Relaxed structures from a DFT study of interstitial Ru at the basal ⟨a⟩ edge dislocation in Ru (P63/mmc)

They can include metastable forms and reference structures, such as a clean host or a free molecule. Learned potentials proposed many of the starting structures, and made any amorphous part.

The defect in the dipole's cell (Ru745), relaxed in PBEsol with the first 502 atoms held:
745
Lattice="41.8698 0 0 0.0729 25.5336 2.3305 0 0 9.3219" pbc="T T T"
Ru 9.901 5.577 0.554
Ru 4.471 1.298 0.74
Ru 15.733 1.311 0.733
Ru 7.262 1.406 0.698
Ru 10.095 1.443 0.69
Ru 12.938 1.419 0.696
Ru 4.173 5.471 0.749
Ru 16.022 5.474 0.738
Ru 7.103 5.578 0.681
Ru 13.245 5.621 0.669
Ru 21.319 1.009 0.784
Ru 40.768 1.008 0.784
Ru 1.676 1.15 0.764
Ru 18.534 1.159 0.763
Ru 29.698 4.915 0.788
Ru 32.416 4.92 0.789
Ru 26.981 4.971 0.786
Ru 35.134 4.976 0.785
Ru 24.264 5.072 0.781
Ru 37.849 5.077 0.781
Ru 21.541 5.201 0.775
Ru 40.57 5.202 0.775
Ru 1.43 5.335 0.768
Ru 18.815 5.339 0.767
Ru 8.628 3.496 1.405
Ru 11.547 3.532 1.365
Ru 0.19 3.17 1.537
Ru 20.036 3.173 1.536
Ru 2.963 3.311 1.514
Ru 17.249 3.324 1.504
Ru 5.788 3.47 1.456
Ru 14.428 3.473 1.461
Ru 31.063 7.032 1.546
Ru 25.691 7.139 1.548
Ru 28.376 7.061 1.546
Ru 33.751 7.065 1.547
Ru 36.436 7.144 1.549
Ru 38.963 11.541 1.546
Ru 36.548 2.911 1.566
Ru 22.799 3.031 1.552
Ru 39.3 3.033 1.553
Ru 23.013 7.254 1.551
Ru 39.115 7.257 1.551
Ru 20.35 7.39 1.56
Ru 41.782 7.389 1.557
Ru 2.553 7.53 1.575
Ru 17.712 7.539 1.58
Ru 5.15 7.698 1.622
Ru 15.136 7.723 1.636
Ru 20.576 11.691 1.563
Ru 41.578 11.687 1.561
Ru 2.316 11.837 1.58
Ru 17.971 11.848 1.583
Ru 4.92 11.984 1.602
Ru 15.368 11.998 1.605
Ru 7.533 12.089 1.621
Ru 10.146 12.115 1.636
Ru 12.755 12.094 1.623
Ru 41.43 16 1.55
Ru 2.19 16.139 1.56
Ru 18.112 16.15 1.561
Ru 4.835 16.262 1.568
Ru 7.493 16.35 1.574
Ru 15.468 16.273 1.569
Ru 10.153 16.38 1.577
Ru 12.812 16.356 1.575
Ru 7.663 7.888 1.708
Ru 12.62 7.874 1.74
Ru 10.159 7.818 1.769
Ru 11.422 5.6 2.842
Ru 8.68 5.588 2.918
Ru 8.665 1.425 3.028
Ru 11.523 1.447 3.008
Ru 14.332 1.374 3.049
Ru 5.598 5.536 3.048
Ru 39.378 0.937 3.123
Ru 0.287 1.079 3.105
Ru 19.927 1.083 3.104
Ru 3.072 1.224 3.084
Ru 17.135 1.235 3.081
Ru 5.876 1.366 3.051
Ru 28.34 4.937 3.118
Ru 31.057 4.91 3.119
Ru 33.775 4.941 3.117
Ru 25.622 5.018 3.114
Ru 36.492 5.023 3.114
Ru 22.904 5.135 3.109
Ru 39.209 5.138 3.109
Ru 0.062 5.268 3.103
Ru 20.179 5.269 3.102
Ru 2.804 5.402 3.094
Ru 17.424 5.408 3.087
Ru 14.637 5.551 3.055
Ru 28.409 9.181 3.082
Ru 31.069 9.156 3.08
Ru 33.728 9.185 3.083
Ru 25.753 9.265 3.088
Ru 36.386 9.271 3.089
Ru 23.11 9.389 3.096
Ru 39.031 9.393 3.096
Ru 20.483 9.535 3.108
Ru 41.662 9.532 3.106
Ru 2.405 9.682 3.123
Ru 17.877 9.694 3.126
Ru 38.906 13.695 3.076
Ru 20.646 13.848 3.094
Ru 41.514 13.845 3.095
Ru 2.259 13.991 3.11
Ru 18.035 14.002 3.112
Ru 4.883 14.128 3.126
Ru 15.413 14.139 3.127
Ru 7.516 14.218 3.138
Ru 12.781 14.225 3.141
Ru 10.149 14.255 3.145
Ru 41.309 18.143 3.099
Ru 2.106 18.274 3.105
Ru 18.208 18.285 3.106
Ru 4.784 18.389 3.108
Ru 15.529 18.399 3.109
Ru 7.47 18.469 3.11
Ru 10.157 18.503 3.111
Ru 12.845 18.476 3.11
Ru 41.029 22.362 3.119
Ru 1.918 22.499 3.104
Ru 18.419 22.509 3.104
Ru 4.67 22.621 3.091
Ru 15.664 22.633 3.09
Ru 7.418 22.709 3.08
Ru 10.166 22.745 3.076
Ru 12.916 22.717 3.08
Ru 4.992 9.849 3.151
Ru 15.295 9.866 3.158
Ru 7.577 9.971 3.202
Ru 10.145 9.992 3.228
Ru 12.716 9.982 3.209
Ru 10.095 3.496 3.707
Ru 12.965 3.523 3.729
Ru 4.374 3.387 3.818
Ru 15.847 3.402 3.819
Ru 7.219 3.535 3.766
Ru 6.004 24.78 3.836
Ru 14.339 24.794 3.835
Ru 8.776 24.852 3.818
Ru 11.563 24.857 3.816
Ru 37.924 2.969 3.89
Ru 21.42 3.101 3.875
Ru 40.679 3.101 3.876
Ru 1.574 3.241 3.858
Ru 18.645 3.248 3.851
Ru 29.719 7.038 3.877
Ru 32.407 7.041 3.877
Ru 27.032 7.095 3.877
Ru 35.094 7.098 3.878
Ru 24.351 7.192 3.88
Ru 37.776 7.198 3.88
Ru 21.679 7.32 3.885
Ru 40.451 7.322 3.884
Ru 1.236 7.458 3.894
Ru 19.028 7.463 3.896
Ru 3.858 7.61 3.922
Ru 16.419 7.627 3.931
Ru 37.652 11.47 3.869
Ru 21.881 11.614 3.884
Ru 40.271 11.614 3.884
Ru 1.012 11.762 3.901
Ru 19.273 11.769 3.903
Ru 3.618 11.914 3.922
Ru 16.671 11.926 3.925
Ru 6.225 12.043 3.942
Ru 14.065 12.057 3.946
Ru 40.121 15.926 3.873
Ru 0.873 16.07 3.886
Ru 19.427 16.079 3.886
Ru 3.511 16.205 3.895
Ru 16.792 16.215 3.895
Ru 6.163 16.311 3.901
Ru 14.141 16.321 3.902
Ru 8.823 16.374 3.906
Ru 11.482 16.376 3.906
Ru 0.649 20.329 3.881
Ru 3.369 20.455 3.876
Ru 16.955 20.466 3.876
Ru 6.086 20.557 3.871
Ru 8.803 20.618 3.868
Ru 11.521 20.618 3.868
Ru 14.239 20.567 3.871
Ru 39.541 24.381 3.892
Ru 0.451 24.524 3.873
Ru 19.899 24.53 3.872
Ru 3.228 24.663 3.855
Ru 17.116 24.674 3.852
Ru 6.408 7.809 3.983
Ru 13.884 7.835 4.021
Ru 8.841 12.116 3.961
Ru 11.449 12.112 3.962
Ru 8.9 7.882 4.086
Ru 11.399 7.853 4.086
Ru 10.269 5.571 5.209
Ru 13.051 5.58 5.301
Ru 21.319 1.009 5.445
Ru 40.768 1.008 5.445
Ru 1.677 1.151 5.426
Ru 18.533 1.158 5.423
Ru 4.471 1.296 5.399
Ru 15.732 1.314 5.398
Ru 7.263 1.408 5.362
Ru 10.099 1.441 5.35
Ru 12.938 1.415 5.354
Ru 29.699 4.918 5.45
Ru 32.417 4.917 5.449
Ru 26.981 4.971 5.446
Ru 35.133 4.976 5.447
Ru 24.264 5.072 5.442
Ru 37.85 5.078 5.442
Ru 21.542 5.2 5.436
Ru 40.57 5.203 5.437
Ru 1.424 5.335 5.429
Ru 18.805 5.34 5.428
Ru 4.2 5.466 5.408
Ru 16.055 5.485 5.403
Ru 6.974 5.611 5.356
Ru 27.08 9.217 5.416
Ru 32.398 9.161 5.412
Ru 35.058 9.222 5.416
Ru 24.429 9.324 5.422
Ru 37.711 9.328 5.423
Ru 21.794 9.461 5.431
Ru 40.349 9.462 5.431
Ru 1.101 9.605 5.444
Ru 19.177 9.613 5.447
Ru 40.21 13.77 5.416
Ru 0.951 13.918 5.433
Ru 19.341 13.926 5.434
Ru 3.57 14.062 5.449
Ru 0.77 18.21 5.434
Ru 3.444 18.335 5.437
Ru 16.87 18.346 5.438
Ru 6.126 18.435 5.439
Ru 14.188 18.442 5.44
Ru 8.813 18.493 5.441
Ru 11.502 18.498 5.441
Ru 0.54 22.431 5.442
Ru 3.295 22.563 5.428
Ru 17.041 22.574 5.428
Ru 6.044 22.671 5.416
Ru 8.793 22.734 5.408
Ru 11.54 22.739 5.406
Ru 14.29 22.681 5.415
Ru 3.703 9.761 5.466
Ru 16.585 9.782 5.469
Ru 6.28 9.925 5.505
Ru 14.003 9.938 5.516
Ru 16.725 14.076 5.45
Ru 6.198 14.183 5.463
Ru 8.833 14.246 5.474
Ru 14.098 14.19 5.466
Ru 11.465 14.251 5.474
Ru 8.864 9.995 5.552
Ru 11.425 9.997 5.553
Ru 8.654 3.524 6.037
Ru 5.778 3.46 6.131
Ru 11.563 3.492 6.06
Ru 14.411 3.491 6.104
Ru 10.173 24.868 6.145
Ru 36.549 2.911 6.227
Ru 22.8 3.03 6.213
Ru 39.301 3.033 6.214
Ru 0.189 3.17 6.199
Ru 20.034 3.174 6.195
Ru 2.968 3.313 6.171
Ru 17.253 3.323 6.17
Ru 31.063 7.032 6.207
Ru 25.691 7.139 6.209
Ru 28.375 7.061 6.207
Ru 33.75 7.065 6.208
Ru 36.436 7.144 6.209
Ru 23.013 7.254 6.212
Ru 39.115 7.258 6.212
Ru 20.35 7.39 6.219
Ru 41.782 7.389 6.219
Ru 2.556 7.528 6.234
Ru 17.717 7.541 6.242
Ru 38.963 11.541 6.207
Ru 20.576 11.691 6.224
Ru 41.578 11.687 6.222
Ru 2.316 11.837 6.241
Ru 17.971 11.849 6.244
Ru 41.43 15.999 6.211
Ru 2.19 16.139 6.221
Ru 18.112 16.15 6.222
Ru 4.835 16.262 6.229
Ru 7.493 16.349 6.235
Ru 15.468 16.273 6.23
Ru 10.152 16.38 6.238
Ru 12.812 16.356 6.235
Ru 41.158 20.264 6.215
Ru 2.01 20.394 6.209
Ru 18.316 20.404 6.209
Ru 4.727 20.509 6.204
Ru 15.597 20.52 6.204
Ru 7.445 20.594 6.2
Ru 10.162 20.626 6.198
Ru 12.879 20.6 6.2
Ru 40.931 24.453 6.213
Ru 1.84 24.595 6.194
Ru 18.507 24.604 6.193
Ru 4.617 24.726 6.174
Ru 15.727 24.736 6.174
Ru 7.388 24.823 6.159
Ru 12.949 24.831 6.153
Ru 5.148 7.696 6.282
Ru 15.139 7.734 6.302
Ru 4.92 11.984 6.263
Ru 15.369 11.998 6.266
Ru 7.533 12.088 6.28
Ru 10.145 12.115 6.297
Ru 12.755 12.094 6.286
Ru 10.139 7.82 6.431
Ru 7.669 7.877 6.381
Ru 12.633 7.89 6.387
Ru 8.727 5.606 7.514
Ru 11.46 5.591 7.553
Ru 3.073 1.223 7.745
Ru 17.135 1.237 7.741
Ru 5.872 1.363 7.715
Ru 8.673 1.441 7.674
Ru 11.529 1.432 7.689
Ru 14.325 1.382 7.705
Ru 5.578 5.539 7.727
Ru 14.614 5.551 7.693
Ru 28.409 9.181 7.743
Ru 31.068 9.156 7.74
Ru 33.728 9.184 7.744
Ru 25.753 9.266 7.749
Ru 38.906 13.695 7.737
Ru 7.418 22.709 7.742
Ru 10.167 22.744 7.737
Ru 12.915 22.716 7.74
Ru 39.378 0.937 7.785
Ru 0.286 1.079 7.766
Ru 19.926 1.083 7.765
Ru 28.34 4.937 7.779
Ru 31.057 4.91 7.78
Ru 33.775 4.941 7.779
Ru 25.622 5.018 7.775
Ru 36.492 5.023 7.775
Ru 22.904 5.135 7.77
Ru 39.209 5.138 7.77
Ru 0.06 5.268 7.764
Ru 20.178 5.269 7.763
Ru 2.807 5.401 7.752
Ru 17.427 5.41 7.752
Ru 36.386 9.271 7.75
Ru 23.109 9.389 7.757
Ru 39.031 9.393 7.757
Ru 20.483 9.535 7.768
Ru 41.662 9.532 7.768
Ru 2.405 9.682 7.783
Ru 17.878 9.694 7.788
Ru 4.992 9.846 7.812
Ru 15.296 9.871 7.82
Ru 20.646 13.849 7.755
Ru 41.515 13.844 7.756
Ru 2.259 13.991 7.771
Ru 18.035 14.002 7.772
Ru 4.883 14.127 7.786
Ru 15.413 14.14 7.789
Ru 7.516 14.219 7.8
Ru 12.781 14.225 7.801
Ru 10.149 14.255 7.806
Ru 41.309 18.143 7.761
Ru 2.105 18.275 7.767
Ru 18.207 18.285 7.767
Ru 4.785 18.389 7.769
Ru 15.53 18.399 7.77
Ru 7.469 18.47 7.771
Ru 10.158 18.503 7.772
Ru 12.845 18.476 7.771
Ru 41.028 22.362 7.781
Ru 1.919 22.499 7.765
Ru 18.419 22.508 7.765
Ru 4.671 22.622 7.751
Ru 15.664 22.633 7.752
Ru 7.572 9.978 7.861
Ru 10.147 9.992 7.889
Ru 12.711 9.979 7.872
Ru 7.233 3.523 8.403
Ru 10.09 3.501 8.373
Ru 12.978 3.547 8.415
Ru 21.419 3.101 8.536
Ru 40.678 3.101 8.538
Ru 1.576 3.241 8.517
Ru 18.647 3.249 8.515
Ru 4.365 3.387 8.488
Ru 15.836 3.402 8.469
Ru 29.719 7.039 8.538
Ru 32.407 7.04 8.538
Ru 27.032 7.094 8.539
Ru 35.094 7.1 8.539
Ru 24.351 7.193 8.541
Ru 37.776 7.197 8.541
Ru 21.679 7.32 8.545
Ru 40.451 7.322 8.545
Ru 37.652 11.469 8.53
Ru 21.881 11.613 8.545
Ru 40.271 11.614 8.545
Ru 40.12 15.926 8.534
Ru 0.873 16.071 8.547
Ru 19.428 16.078 8.547
Ru 0.649 20.33 8.542
Ru 3.37 20.455 8.537
Ru 16.956 20.466 8.537
Ru 6.086 20.557 8.532
Ru 8.803 20.615 8.529
Ru 11.521 20.622 8.529
Ru 14.238 20.566 8.532
Ru 0.45 24.524 8.534
Ru 19.899 24.531 8.533
Ru 3.229 24.663 8.515
Ru 17.116 24.675 8.513
Ru 6.003 24.781 8.498
Ru 8.778 24.85 8.479
Ru 14.338 24.793 8.495
Ru 11.565 24.858 8.479
Ru 37.923 2.969 8.551
Ru 1.237 7.458 8.554
Ru 19.03 7.463 8.559
Ru 3.858 7.607 8.583
Ru 16.42 7.631 8.595
Ru 1.012 11.762 8.562
Ru 19.273 11.769 8.564
Ru 3.618 11.912 8.583
Ru 16.671 11.928 8.587
Ru 6.224 12.047 8.604
Ru 8.841 12.112 8.62
Ru 11.449 12.118 8.625
Ru 14.064 12.053 8.607
Ru 3.511 16.204 8.556
Ru 16.792 16.216 8.557
Ru 6.163 16.312 8.562
Ru 14.141 16.32 8.564
Ru 8.823 16.373 8.567
Ru 11.483 16.377 8.567
Ru 39.541 24.382 8.554
Ru 6.411 7.811 8.66
Ru 13.888 7.837 8.66
Ru 8.905 7.877 8.739
Ru 11.405 7.865 8.753
Ru 27.08 9.218 10.076
Ru 32.398 9.162 10.073
Ru 35.058 9.221 10.077
Ru 24.429 9.323 10.083
Ru 37.71 9.328 10.084
Ru 21.794 9.461 10.093
Ru 40.349 9.461 10.092
Ru 1.102 9.605 10.105
Ru 19.177 9.613 10.107
Ru 3.701 9.763 10.126
Ru 16.581 9.779 10.133
Ru 40.21 13.77 10.077
Ru 0.951 13.918 10.094
Ru 19.341 13.926 10.095
Ru 3.57 14.063 10.11
Ru 16.725 14.075 10.112
Ru 6.198 14.181 10.124
Ru 8.833 14.248 10.134
Ru 11.465 14.249 10.136
Ru 14.098 14.192 10.126
Ru 0.77 18.21 10.094
Ru 3.444 18.335 10.098
Ru 16.87 18.346 10.099
Ru 6.126 18.434 10.101
Ru 14.188 18.444 10.101
Ru 8.813 18.495 10.102
Ru 11.502 18.497 10.102
Ru 0.54 22.431 10.102
Ru 3.295 22.563 10.089
Ru 17.041 22.575 10.089
Ru 6.044 22.671 10.077
Ru 8.793 22.735 10.068
Ru 11.541 22.739 10.069
Ru 14.289 22.68 10.076
Ru 6.283 9.923 10.167
Ru 14.004 9.938 10.177
Ru 8.863 10.001 10.21
Ru 11.424 9.991 10.218
Ru 4.617 24.724 10.837
Ru 15.725 24.739 10.833
Ru 7.392 24.823 10.816
Ru 12.953 24.833 10.817
Ru 10.167 24.869 10.807
Ru 41.159 20.264 10.876
Ru 2.01 20.394 10.87
Ru 18.316 20.404 10.87
Ru 4.728 20.509 10.865
Ru 15.597 20.52 10.865
Ru 7.445 20.593 10.861
Ru 10.162 20.626 10.859
Ru 12.88 20.6 10.861
Ru 40.932 24.453 10.874
Ru 1.84 24.595 10.855
Ru 18.506 24.604 10.854
Ru 29.674 0.633 0.796
Ru 26.883 0.731 0.785
Ru 32.439 0.658 0.795
Ru 35.228 0.765 0.797
Ru 24.097 0.872 0.788
Ru 38.003 0.884 0.793
Ru 28.432 11.297 1.539
Ru 31.072 11.268 1.536
Ru 33.712 11.314 1.537
Ru 25.799 11.396 1.544
Ru 36.34 11.413 1.541
Ru 31.078 15.447 1.535
Ru 28.465 15.488 1.538
Ru 33.642 15.575 1.537
Ru 25.904 15.682 1.545
Ru 36.22 15.712 1.545
Ru 38.815 15.852 1.546
Ru 28.313 2.8 1.561
Ru 31.051 2.768 1.564
Ru 33.795 2.822 1.562
Ru 25.562 2.905 1.553
Ru 23.182 11.536 1.552
Ru 23.328 15.845 1.551
Ru 20.728 16.002 1.556
Ru 29.791 19.747 2.347
Ru 28.554 17.608 3.027
Ru 31.007 17.564 3.029
Ru 31.052 0.633 3.127
Ru 28.283 0.667 3.124
Ru 33.831 0.707 3.128
Ru 25.488 0.807 3.118
Ru 36.618 0.824 3.127
Ru 22.704 0.945 3.114
Ru 28.45 13.415 3.086
Ru 31.072 13.385 3.087
Ru 33.69 13.439 3.073
Ru 25.843 13.534 3.078
Ru 36.295 13.562 3.079
Ru 23.246 13.689 3.087
Ru 33.508 17.715 3.051
Ru 26.055 17.84 3.078
Ru 36.063 17.872 3.083
Ru 23.476 18 3.089
Ru 38.673 18.002 3.094
Ru 20.852 18.147 3.099
Ru 32.732 21.975 3.143
Ru 26.701 22.065 3.119
Ru 35.547 22.121 3.127
Ru 23.917 22.235 3.115
Ru 38.301 22.236 3.12
Ru 21.157 22.373 3.107
Ru 29.691 22.001 3.274
Ru 26.939 2.847 3.889
Ru 29.682 2.78 3.897
Ru 32.422 2.786 3.894
Ru 35.172 2.866 3.89
Ru 24.179 2.969 3.882
Ru 27.115 11.335 3.872
Ru 29.752 11.269 3.869
Ru 32.393 11.276 3.867
Ru 35.028 11.356 3.869
Ru 24.49 11.462 3.877
Ru 29.769 15.489 3.857
Ru 32.364 15.49 3.87
Ru 27.183 15.572 3.883
Ru 34.928 15.64 3.87
Ru 24.621 15.762 3.875
Ru 37.515 15.78 3.875
Ru 22.032 15.925 3.883
Ru 27.769 19.888 3.934
Ru 34.424 19.959 3.904
Ru 25.061 20.062 3.886
Ru 37.138 20.072 3.897
Ru 22.353 20.203 3.883
Ru 39.825 20.194 3.889
Ru 19.657 20.339 3.881
Ru 31.182 24.006 3.924
Ru 28.26 24.096 3.889
Ru 33.986 24.141 3.886
Ru 25.463 24.245 3.877
Ru 36.79 24.27 3.89
Ru 22.667 24.391 3.877
Ru 31.731 19.784 4.026
Ru 29.842 17.641 5.325
Ru 24.094 0.876 5.448
Ru 29.738 9.152 5.418
Ru 29.762 13.391 5.414
Ru 32.379 13.404 5.413
Ru 27.151 13.466 5.416
Ru 34.992 13.496 5.406
Ru 24.546 13.611 5.413
Ru 37.597 13.628 5.41
Ru 21.946 13.768 5.422
Ru 32.276 17.615 5.381
Ru 27.321 17.725 5.396
Ru 34.791 17.793 5.398
Ru 24.775 17.92 5.406
Ru 37.368 17.935 5.423
Ru 22.166 18.073 5.425
Ru 39.991 18.066 5.427
Ru 19.528 18.215 5.432
Ru 25.307 22.167 5.445
Ru 22.53 22.306 5.439
Ru 39.675 22.3 5.446
Ru 19.782 22.443 5.435
Ru 29.666 0.627 5.454
Ru 26.885 0.733 5.458
Ru 32.441 0.653 5.456
Ru 35.23 0.767 5.457
Ru 38.004 0.885 5.454
Ru 31.226 21.854 5.549
Ru 28.117 22.009 5.472
Ru 34.145 22.066 5.456
Ru 36.928 22.178 5.453
Ru 28.314 2.8 6.224
Ru 31.05 2.768 6.227
Ru 33.794 2.817 6.223
Ru 25.561 2.902 6.217
Ru 28.433 11.298 6.198
Ru 31.072 11.271 6.195
Ru 33.711 11.313 6.199
Ru 25.802 11.398 6.205
Ru 36.34 11.415 6.202
Ru 23.183 11.536 6.213
Ru 31.061 15.515 6.184
Ru 28.489 15.561 6.185
Ru 33.646 15.566 6.204
Ru 25.913 15.68 6.204
Ru 36.217 15.711 6.203
Ru 23.33 15.845 6.21
Ru 38.815 15.851 6.206
Ru 20.73 16 6.215
Ru 26.436 20.004 6.208
Ru 35.772 20.022 6.231
Ru 23.7 20.136 6.213
Ru 38.486 20.133 6.221
Ru 21.005 20.271 6.21
Ru 29.721 24.039 6.21
Ru 32.561 24.067 6.215
Ru 26.862 24.18 6.211
Ru 35.395 24.213 6.218
Ru 24.059 24.325 6.206
Ru 38.174 24.329 6.22
Ru 21.278 24.465 6.204
Ru 29.182 19.845 6.312
Ru 33.11 19.889 6.254
Ru 28.451 13.428 7.736
Ru 31.074 13.387 7.734
Ru 25.842 13.538 7.74
Ru 33.688 13.452 7.741
Ru 36.294 13.561 7.739
Ru 23.247 13.69 7.748
Ru 28.566 17.648 7.732
Ru 30.986 17.63 7.674
Ru 33.52 17.743 7.719
Ru 26.035 17.842 7.716
Ru 36.072 17.866 7.743
Ru 23.464 17.996 7.749
Ru 31.048 0.613 7.785
Ru 28.29 0.657 7.788
Ru 33.832 0.708 7.793
Ru 25.494 0.799 7.785
Ru 36.616 0.822 7.789
Ru 22.706 0.943 7.776
Ru 38.678 18 7.754
Ru 20.848 18.145 7.759
Ru 29.594 21.964 7.808
Ru 32.796 22.017 7.794
Ru 26.679 22.121 7.786
Ru 35.554 22.133 7.79
Ru 23.9 22.24 7.771
Ru 38.31 22.238 7.78
Ru 21.152 22.375 7.768
Ru 26.941 2.848 8.547
Ru 24.181 2.966 8.543
Ru 27.116 11.333 8.528
Ru 29.752 11.271 8.525
Ru 32.392 11.276 8.524
Ru 35.027 11.355 8.53
Ru 24.49 11.462 8.538
Ru 29.774 15.478 8.522
Ru 32.347 15.526 8.51
Ru 27.193 15.586 8.522
Ru 34.926 15.641 8.534
Ru 24.62 15.762 8.541
Ru 37.513 15.78 8.535
Ru 22.032 15.923 8.544
Ru 31.97 19.769 8.51
Ru 27.549 19.86 8.468
Ru 22.335 20.202 8.543
Ru 19.655 20.338 8.542
Ru 25.445 24.251 8.549
Ru 22.668 24.393 8.539
Ru 29.685 2.771 8.554
Ru 32.419 2.79 8.554
Ru 35.173 2.865 8.552
Ru 34.529 19.942 8.59
Ru 24.995 20.058 8.552
Ru 37.159 20.071 8.555
Ru 39.829 20.193 8.55
Ru 31.143 24.005 8.556
Ru 28.289 24.062 8.565
Ru 34.009 24.153 8.56
Ru 36.79 24.271 8.552
Ru 29.77 19.8 9.311
Ru 32.258 17.599 10.04
Ru 27.313 17.702 10.033
Ru 29.738 9.153 10.078
Ru 29.76 13.375 10.068
Ru 32.387 13.392 10.059
Ru 27.139 13.456 10.062
Ru 34.993 13.494 10.069
Ru 24.543 13.607 10.076
Ru 37.598 13.627 10.071
Ru 21.945 13.767 10.083
Ru 29.791 17.485 10.097
Ru 34.788 17.782 10.074
Ru 24.763 17.913 10.078
Ru 37.368 17.933 10.083
Ru 22.165 18.075 10.088
Ru 39.991 18.067 10.09
Ru 19.528 18.215 10.094
Ru 28.19 21.899 10.137
Ru 31.27 21.856 10.141
Ru 34.126 22.051 10.131
Ru 25.311 22.154 10.109
Ru 36.931 22.176 10.113
Ru 22.533 22.304 10.103
Ru 39.673 22.299 10.109
Ru 19.783 22.444 10.096
Ru 33.023 19.887 10.932
Ru 26.416 19.969 10.893
Ru 35.764 20.02 10.899
Ru 23.724 20.136 10.875
Ru 38.479 20.133 10.884
Ru 21.005 20.272 10.874
Ru 29.732 23.995 10.895
Ru 26.882 24.15 10.87
Ru 32.567 24.079 10.878
Ru 35.391 24.205 10.883
Ru 24.065 24.318 10.872
Ru 38.173 24.328 10.883
Ru 21.279 24.463 10.866
